Relaxed crystal structures

Ba3AsP2 (P-62m), relaxed in r2SCAN+rVV10:
{"group": "P-62m", "cell": {"a": 8.582, "c": 6.405}, "sites": [["Ba", "3f", 0.31, 0, 0], ["Ba", "3g", 0.6351, 0, 0.5], ["As", "2e", 0, 0, 0.3083], ["P", "4h", "1/3", "2/3", 0.1802]]}

In4Sb3P (I-42m), relaxed in r2SCAN+rVV10:
{"group": "I-42m", "cell": {"a": 6.362, "c": 12.712}, "sites": [["P", "2a", 0, 0, 0], ["Sb", "2b", 0, 0, 0.5], ["Sb", "4d", 0, 0.5, 0.25], ["In", "8i", 0.2325, 0.2325, 0.1187]]}
